Relaxed surfaces of MgTa2O6 (P42/mnm)

Miller indices refer to the conventional cell with roughly a = 4.7 Å, c = 9.2 Å. A slab's termination, or an adsorbate's site, needn't be the most stable one. Unless it was free, the lattice is the bulk crystal's, which may come from another functional.

A (103) slab (8 Mg, 48 O and 16 Ta atoms), relaxed in r2SCAN:
72
Lattice="4.7241 0 0 0 16.8917 0 0 0 24.2799" pbc="T T F"
O 3.48 3.372 7.404
O 3.606 11.818 7.404
O 3.402 0.566 7.566
O 3.162 6.299 7.552
O 3.684 9.012 7.566
O 3.924 14.745 7.552
Ta 2.605 2.093 8.35
Mg 4.419 4.896 8.254
Ta 4.481 10.539 8.35
Mg 2.667 13.342 8.254
Ta 2.489 7.729 8.413
Ta 4.598 16.175 8.413
O 0.974 1.008 8.758
O 1.388 9.453 8.758
O 1.4 3.74 9.126
O 0.863 6.723 9.096
O 0.962 12.185 9.126
O 1.499 15.169 9.096
O 3.335 2.282 10.084
O 3.266 7.84 10.109
O 3.751 10.728 10.084
O 3.82 16.286 10.109
O 3.725 5.103 10.19
O 3.361 13.549 10.19
Mg 0.132 1.089 10.814
Ta 2.238 3.875 10.824
Mg 2.23 9.535 10.814
Ta 0.124 12.321 10.824
Ta 0.04 6.625 10.852
Ta 2.322 15.07 10.852
O 1.423 5.469 11.592
O 0.86 8.268 11.626
O 0.939 13.915 11.592
O 1.502 16.714 11.626
O 0.976 2.721 11.716
O 1.386 11.167 11.716
O 3.339 3.836 12.563
O 3.748 12.281 12.563
O 3.785 1.087 12.688
O 3.864 6.735 12.654
O 3.301 9.533 12.688
O 3.222 15.181 12.654
Ta 4.684 8.378 13.428
Ta 2.402 16.824 13.428
Ta 4.6 2.682 13.455
Mg 2.494 5.468 13.466
Ta 2.486 11.128 13.455
Mg 4.592 13.914 13.466
O 1.363 1.454 14.09
O 0.999 9.9 14.09
O 0.973 4.275 14.196
O 1.458 7.163 14.171
O 1.389 12.721 14.196
O 0.904 15.609 14.171
O 3.762 2.817 15.154
O 3.861 8.279 15.184
O 3.324 11.263 15.154
O 3.225 16.725 15.184
O 3.336 5.549 15.522
O 3.75 13.995 15.522
Ta 0.243 4.464 15.93
Ta 2.236 7.273 15.867
Ta 2.119 12.91 15.93
Ta 0.126 15.719 15.867
Mg 2.057 1.661 16.026
Mg 0.305 10.107 16.026
O 0.8 0.258 16.728
O 1.04 5.991 16.714
O 1.562 8.704 16.728
O 1.322 14.437 16.714
O 1.118 3.185 16.876
O 1.244 11.631 16.876

A (101) slab (12 Mg, 72 O and 24 Ta atoms), relaxed in r2SCAN:
108
Lattice="9.4483 0 0 0 10.334 0 0 0 27.5048" pbc="T T F"
O 1.897 4.767 7.34
O 6.622 4.767 7.34
O 3.699 1.345 7.504
O 8.423 1.345 7.504
Mg 2.564 2.93 7.76
Mg 7.288 2.93 7.76
O 1.6 7.432 8.662
O 6.324 7.432 8.662
Ta 4.583 0.601 8.931
Ta 9.308 0.601 8.931
O 1.046 2.326 8.917
O 5.77 2.326 8.917
Ta 2.263 5.644 8.893
Ta 6.988 5.644 8.893
O 3.795 9.226 8.97
O 8.519 9.226 8.97
O 3.552 4.09 9.11
O 8.277 4.09 9.11
O 1.471 10.163 9.875
O 6.195 10.163 9.875
Ta 2.429 8.431 10.104
Ta 7.153 8.431 10.104
O 1.045 5.02 10.161
O 5.769 5.02 10.161
O 3.414 6.702 10.249
O 8.138 6.702 10.249
Ta 0.094 3.284 10.348
Ta 4.818 3.284 10.348
O 3.795 1.538 10.369
O 8.519 1.538 10.369
O 1.037 7.903 11.498
O 5.761 7.903 11.498
O 1.47 2.712 11.609
O 6.194 2.712 11.609
Mg 2.369 0.809 11.651
Mg 7.093 0.809 11.651
Mg 0.021 6.032 11.68
Mg 4.745 6.032 11.68
O 3.37 9.31 11.702
O 8.094 9.31 11.702
O 3.84 4.147 11.821
O 8.564 4.147 11.821
O 0.94 0.168 12.899
O 5.664 0.168 12.899
O 1.529 5.348 12.992
O 6.253 5.348 12.992
Ta 0.005 8.697 12.96
Ta 4.729 8.697 12.96
Ta 2.425 3.592 13.122
Ta 7.149 3.592 13.122
O 3.386 1.839 13.214
O 8.11 1.839 13.214
O 3.816 7.016 13.242
O 8.54 7.016 13.242
O 1.024 2.863 14.291
O 5.748 2.863 14.291
O 1.454 8.021 14.263
O 6.178 8.021 14.263
Ta 0.063 1.11 14.383
Ta 4.787 1.11 14.383
Ta 2.367 6.34 14.545
Ta 7.091 6.34 14.545
O 3.891 9.689 14.513
O 8.615 9.689 14.513
O 3.302 4.534 14.605
O 8.026 4.534 14.605
O 1.478 0.556 15.683
O 6.202 0.556 15.683
O 1.008 5.727 15.803
O 5.732 5.727 15.803
Mg 2.383 9.005 15.825
Mg 7.107 9.005 15.825
O 3.832 1.991 15.895
O 8.556 1.991 15.895
Mg 0.007 3.894 15.854
Mg 4.731 3.894 15.854
O 3.399 7.134 16.006
O 8.123 7.134 16.006
O 1.433 3.164 17.135
O 6.157 3.164 17.135
Ta 2.456 1.419 17.157
Ta 7.18 1.419 17.157
O 1.052 8.335 17.256
O 5.776 8.335 17.256
O 3.407 10.016 17.344
O 8.131 10.016 17.344
Ta 0.067 6.606 17.401
Ta 4.791 6.606 17.401
O 3.833 4.873 17.63
O 8.557 4.873 17.63
O 1.19 0.612 18.395
O 5.915 0.612 18.395
O 1.432 5.811 18.534
O 6.157 5.811 18.534
O 3.408 2.377 18.587
O 8.132 2.377 18.587
Ta 2.221 4.102 18.574
Ta 6.946 4.102 18.574
Ta 4.625 9.392 18.612
Ta 9.35 9.392 18.612
O 3.962 7.605 18.843
O 8.686 7.605 18.843
Mg 0.202 1.772 19.745
Mg 4.926 1.772 19.745
O 1.337 3.358 20
O 6.061 3.358 20
O 4.259 10.27 20.165
O 8.984 10.27 20.165

A (111) slab (16 Mg, 96 O and 32 Ta atoms), relaxed in r2SCAN:
144
Lattice="10.334 0 0 -4.3192 12.6445 0 0 0 27.4581" pbc="T T F"
O 2.378 4.493 6.845
O -0.039 11.321 7.115
O 5.373 9.009 7.82
O 7.455 2.499 7.857
O 2.762 9.848 7.899
O -0.787 6.876 8.003
O 1.266 0.427 8.189
O 4.971 3.613 8.18
Ta 3.425 4.734 8.188
O 4.376 6.443 8.188
Ta 1.328 11.046 8.225
Mg -1.464 12.019 8.299
O 6.598 0.026 8.356
Ta 3.728 8.281 8.619
Ta 5.824 1.948 8.727
O -0.073 3.548 8.774
O -2.203 10.131 8.768
O 4.164 1.02 9.148
Mg 6.105 5.82 9.189
Ta 8.635 3.101 9.303
O 7.865 4.922 9.345
O 2.094 7.621 9.337
Ta 6.526 9.432 9.295
Mg 3.953 12.089 9.295
O 7.116 7.515 9.393
O 5.707 11.231 9.523
O 9.175 1.138 9.556
Ta -1.403 6.65 9.591
Ta 0.605 0.398 9.857
O 2.658 4.487 9.881
O 0.566 10.793 9.883
O 4.537 8.676 10.204
O 6.619 2.341 10.293
O 0.218 5.831 10.524
O -0.534 8.249 10.506
O -1.927 12.135 10.486
O 1.602 1.914 10.616
Mg 0.847 3.861 10.575
Mg -1.293 10.128 10.691
O 5.327 5.376 10.933
O 3.164 11.665 11.014
Ta 1.143 7.428 11.085
Ta 3.327 1.087 11.203
O -1.06 3.267 11.244
O -3.176 9.54 11.247
O 4.145 2.836 11.489
O 1.991 9.19 11.602
O 5.059 0.275 11.653
O 2.894 6.597 11.653
Ta 3.512 4.752 11.791
O 8.024 6.284 11.878
Ta 1.421 11.042 11.87
O 5.902 12.612 11.919
Mg 3.858 8.395 12.132
Mg 6.005 2.074 12.218
O 1.829 4.153 12.435
O -0.329 10.495 12.446
Ta 6.416 5.73 12.543
O 7.894 1.284 12.697
O 7.008 3.836 12.726
O 5.713 7.602 12.685
O 4.864 10.152 12.708
Ta 4.281 12.059 12.65
O 2.748 0.891 13.017
O 0.58 7.246 12.993
Ta 8.765 3.017 13.079
Ta 6.61 9.309 13.077
O 4.536 5.021 13.347
O 2.392 11.384 13.425
O 0.173 2.255 13.706
Mg -1.317 6.612 13.677
O -1.978 8.584 13.705
Mg 0.853 0.289 13.781
O -0.637 4.646 13.752
O -2.806 10.962 13.753
O 3.158 8.162 14.033
O 5.334 1.88 14.111
Ta 1.105 3.885 14.379
O 7.122 6.011 14.441
Ta -1.059 10.237 14.381
O 4.971 12.3 14.465
O 2.861 3.065 14.732
O 1.976 5.617 14.761
Ta 1.27 7.487 14.808
O 0.687 9.394 14.751
O -0.162 11.944 14.773
Ta 3.454 1.171 14.916
O 8.041 2.748 15.023
O 5.879 9.051 15.012
Mg 3.865 4.827 15.24
Mg 1.693 11.151 15.326
O -0.352 6.934 15.539
O 1.846 0.617 15.581
Ta 4.13 8.504 15.588
Ta 6.358 2.149 15.667
O 6.976 0.304 15.805
O 4.811 6.626 15.805
O 3.559 10.356 15.856
O 5.725 4.065 15.969
O 0.596 3.634 16.214
O -1.608 10.006 16.211
Ta 6.543 5.814 16.255
O 2.387 7.881 16.444
Ta 4.408 12.118 16.373
O 4.542 1.525 16.526
O 8.268 4.988 16.842
Mg 6.843 9.418 16.767
O 9.652 1.07 16.935
Mg 9.023 3.041 16.883
O 7.478 7.411 16.972
O 6.084 11.297 16.952
O 3.251 4.561 17.165
O 1.013 10.87 17.254
O 7.212 2.414 17.577
Ta -1.069 6.504 17.601
O 4.985 8.753 17.575
Ta 0.939 0.252 17.868
O 0.695 5.763 17.902
O -0.156 8.315 17.935
O 2.004 1.979 18.113
O 3.457 11.925 18.121
O -1.566 12.031 18.065
Ta 1.235 3.8 18.155
Mg 1.597 7.457 18.163
Ta -0.975 10.114 18.163
Mg 3.764 1.081 18.269
O 5.706 5.881 18.31
O -0.391 3.354 18.684
Ta 4.046 4.953 18.731
O -2.58 9.415 18.691
Ta 1.823 11.265 18.839
O 3.272 6.875 19.102
Mg 7.015 7.527 19.159
Ta 4.222 8.5 19.233
O 5.494 0.459 19.27
Ta 6.445 2.167 19.27
O 4.899 3.288 19.278
O -1.73 6.474 19.269
O 0.323 0.026 19.455
O 2.414 4.402 19.601
O 2.789 9.698 19.559
O 0.177 10.537 19.639
O 5.589 8.225 20.343
O 7.492 2.408 20.613

A (101) slab (6 Mg, 36 O and 12 Ta atoms), relaxed in r2SCAN:
54
Lattice="4.7241 0 0 0 10.334 0 0 0 27.7292" pbc="T T F"
O 2.518 6.462 7.373
O 0.797 9.901 7.524
Mg 2.02 8.384 7.603
O 0.621 2.136 8.751
Ta 0.03 0.301 9.009
O 3.309 4.111 8.997
Ta 2.33 5.719 9.038
O 3.266 9.324 9.006
O 1.211 7.562 9.219
O 0.841 4.96 9.984
Ta 4.545 3.158 10.175
O 3.574 1.518 10.389
O 3.314 6.719 10.384
O 1.168 10.125 10.381
Ta 2.272 8.399 10.551
O 1.232 2.723 11.588
Mg 4.657 5.957 11.712
Mg 2.25 0.849 11.812
O 3.61 4.136 11.751
O 0.95 7.853 11.839
O 3.311 9.393 11.893
Ta 2.291 3.518 13.033
O 1.327 5.323 13.015
O 0.818 0.165 13.18
O 3.595 7.035 13.232
Ta 4.618 8.768 13.281
O 3.208 1.859 13.355
O 0.846 2.843 14.375
Ta 2.256 6.269 14.448
O 3.18 4.538 14.55
O 1.233 8.001 14.497
Ta 4.653 1.185 14.696
O 3.689 9.714 14.714
O 0.949 5.644 15.836
Mg 4.612 3.854 15.917
O 3.312 7.184 15.89
O 1.248 0.567 15.978
Mg 2.295 9.08 16.017
O 3.594 1.98 16.141
Ta 4.634 6.638 17.178
O 1.212 3.185 17.34
O 3.53 4.912 17.348
O 0.952 8.318 17.345
Ta 2.183 1.545 17.554
O 3.204 10.077 17.745
O 3.573 7.475 18.511
O 0.947 0.592 18.732
Ta 2.392 4.402 18.72
O 0.904 5.713 18.723
Ta 4.692 9.318 18.691
O 2.983 2.567 18.979
Mg 4.382 6.652 20.126
O 3.159 5.136 20.205
O 0.156 8.575 20.356

A (001) slab (8 Mg, 48 O and 16 Ta atoms), relaxed in r2SCAN:
72
Lattice="4.7241 0 0 0 9.4483 0 0 0 33.2819" pbc="T T F"
O 1.492 3.365 7.573
O 3.232 6.083 7.573
Mg 0 4.724 7.666
O 1.064 0.982 9.024
O 3.66 8.467 9.024
Ta 2.202 2.542 9.053
O 3.824 3.717 9.126
O 0.9 5.732 9.126
Ta 2.522 6.906 9.053
Ta 0 0 10.284
O 3.367 1.424 10.353
O 1.357 8.024 10.353
O 1.44 3.352 10.544
O 3.284 6.097 10.544
Ta 0 4.724 10.642
O 0.912 0.88 11.989
O 3.812 8.568 11.989
Mg 2.433 2.273 12.057
O 3.834 3.813 12.075
O 0.89 5.635 12.075
Mg 2.291 7.175 12.057
Ta 0 0 13.438
O 3.339 1.404 13.669
O 1.418 3.319 13.654
Ta 0 4.724 13.713
O 3.306 6.13 13.654
O 1.385 8.044 13.669
O 0.956 0.947 15
O 3.768 8.501 15
Ta 2.306 2.314 15.1
O 3.769 3.765 15.058
O 0.955 5.684 15.058
Ta 2.418 7.134 15.1
Mg 0 0 16.574
O 3.258 1.47 16.642
O 1.466 3.255 16.64
O 3.258 6.194 16.64
O 1.466 7.979 16.642
Mg 0 4.724 16.708
O 0.955 0.96 18.224
Ta 2.418 2.41 18.182
Ta 2.306 7.038 18.182
O 3.769 8.489 18.224
O 3.768 3.777 18.282
O 0.956 5.671 18.282
Ta 0 0 19.569
O 3.306 1.406 19.628
O 1.385 3.32 19.613
O 3.339 6.128 19.613
O 1.418 8.043 19.628
Ta 0 4.724 19.844
O 0.89 0.911 21.207
Mg 2.291 2.451 21.225
Mg 2.433 6.997 21.225
O 3.834 8.537 21.207
O 3.812 3.844 21.293
O 0.912 5.604 21.293
Ta 0 0 22.64
O 3.284 1.372 22.738
O 1.44 8.076 22.738
O 1.357 3.3 22.929
O 3.367 6.148 22.929
Ta 0 4.724 22.998
O 0.9 1.008 24.156
Ta 2.522 2.182 24.229
Ta 2.202 7.266 24.229
O 3.824 8.441 24.156
O 3.66 3.742 24.258
O 1.064 5.706 24.258
Mg 0 0 25.615
O 3.232 1.359 25.709
O 1.492 8.089 25.709
